Relaxed surfaces of CeThO4 (R-3m)

Miller indices refer to the conventional cell with roughly a = 3.9 Å, c = 19.1 Å. A slab's termination, or an adsorbate's site, needn't be the most stable one. Unless it was free, the lattice is the bulk crystal's, which may come from another functional.

A (01-12) slab (5 Ce, 20 O and 5 Th atoms), relaxed in r2SCAN:
30
Lattice="3.909 0 0 0 6.7552 0 0 0 29.9989" pbc="T T F"
O 1.955 3.43 7.874
O 0 6.694 7.909
Th 0 2.257 8.618
Ce 1.955 5.612 8.68
O 1.955 1.121 9.42
O 0 4.496 9.493
O 0 2.255 10.983
O 1.955 5.604 10.994
Th 1.955 1.119 11.798
Ce 0 4.49 11.811
O 1.955 3.393 12.607
O 0 6.719 12.598
O 1.955 1.143 14.214
O 0 4.457 14.19
Ce 1.955 3.362 14.999
Th 0 6.74 14.999
O 0 2.268 15.809
O 1.955 5.582 15.785
O 0 0.005 17.401
O 1.955 3.331 17.392
Ce 0 2.234 18.188
Th 1.955 5.605 18.2
O 1.955 1.121 19.005
O 0 4.469 19.016
O 0 2.228 20.506
O 1.955 5.604 20.579
Ce 1.955 1.113 21.319
Th 0 4.468 21.381
O 0 0.031 22.089
O 1.955 3.294 22.125

A (0001) slab (2 Ce, 8 O and 2 Th atoms), relaxed in r2SCAN with the first 6 atoms held:
12
Lattice="3.909 0 0 -1.9545 3.3853 0 0 0 26.7598" pbc="T T F"
O 1.955 1.128 11.052
Ce 0 2.257 11.817
O 0 0 12.583
O 0 2.257 14.177
Th 0 0 15.001
O 1.955 1.128 15.824
O 0 0 7.894
Th 1.955 1.128 8.68
O 0 2.257 9.509
O 0 0 17.387
Ce 1.955 1.128 18.154
O 0 2.257 18.879
